Relaxed structures from a DFT study of AlCl3 adsorbed on Si(111), with one F on each top Si atom

They can include metastable forms and reference structures, such as a clean host or a free molecule. Learned potentials proposed many of the starting structures, and made any amorphous part.

A slab (F9H9Si54), relaxed in r2SCAN+rVV10 with the first 27 atoms held:
72
Lattice="11.531 0 0 -5.7655 9.9862 0 0 0 27" pbc="T T F"
H 1.922 1.11 5
H 5.766 1.11 5
H 9.609 1.11 5
H 0 4.438 5
H 3.844 4.438 5
H 7.687 4.438 5
H -1.922 7.767 5
H 1.922 7.767 5
H 5.766 7.767 5
Si 1.922 1.11 6.495
Si 5.766 1.11 6.495
Si 9.609 1.11 6.495
Si 0 4.438 6.495
Si 3.844 4.438 6.495
Si 7.687 4.438 6.495
Si -1.922 7.767 6.495
Si 1.922 7.767 6.495
Si 5.766 7.767 6.495
Si 0 0 7.28
Si 3.844 0 7.28
Si 7.687 0 7.28
Si -1.922 3.329 7.28
Si 1.922 3.329 7.28
Si 5.766 3.329 7.28
Si -3.844 6.657 7.28
Si 0 6.657 7.28
Si 3.844 6.657 7.28
Si 0 0 9.627
Si 3.843 0.001 9.628
Si 7.686 0 9.627
Si -1.923 3.329 9.627
Si 1.922 3.33 9.63
Si 5.764 3.33 9.63
Si 0 6.657 9.628
Si 3.843 6.656 9.63
Si 7.686 6.657 9.628
Si 0 2.219 10.412
Si 3.843 2.219 10.419
Si 7.687 2.219 10.411
Si -1.922 5.549 10.412
Si 1.921 5.549 10.419
Si 5.766 5.548 10.42
Si -3.844 8.876 10.412
Si -0.001 8.876 10.411
Si 3.843 8.877 10.411
Si -0.002 2.22 12.766
Si 3.842 2.219 12.776
Si 7.686 2.22 12.765
Si -1.924 5.55 12.766
Si 1.919 5.55 12.777
Si 5.764 5.549 12.777
Si -3.845 8.877 12.766
Si -0.003 8.877 12.766
Si 3.842 8.878 12.765
Si 1.917 1.109 13.527
Si 5.767 1.109 13.526
Si 9.608 1.11 13.525
Si -0.005 4.437 13.527
Si 3.842 4.439 13.533
Si 7.689 4.436 13.527
Si -1.923 7.768 13.525
Si 1.92 7.772 13.527
Si 5.764 7.771 13.527
F 1.906 1.104 15.129
F 5.78 1.104 15.129
F 9.608 1.11 15.127
F -0.015 4.429 15.129
F 3.841 4.437 15.135
F 7.701 4.427 15.129
F -1.923 7.768 15.127
F 1.922 7.786 15.129
F 5.761 7.784 15.129
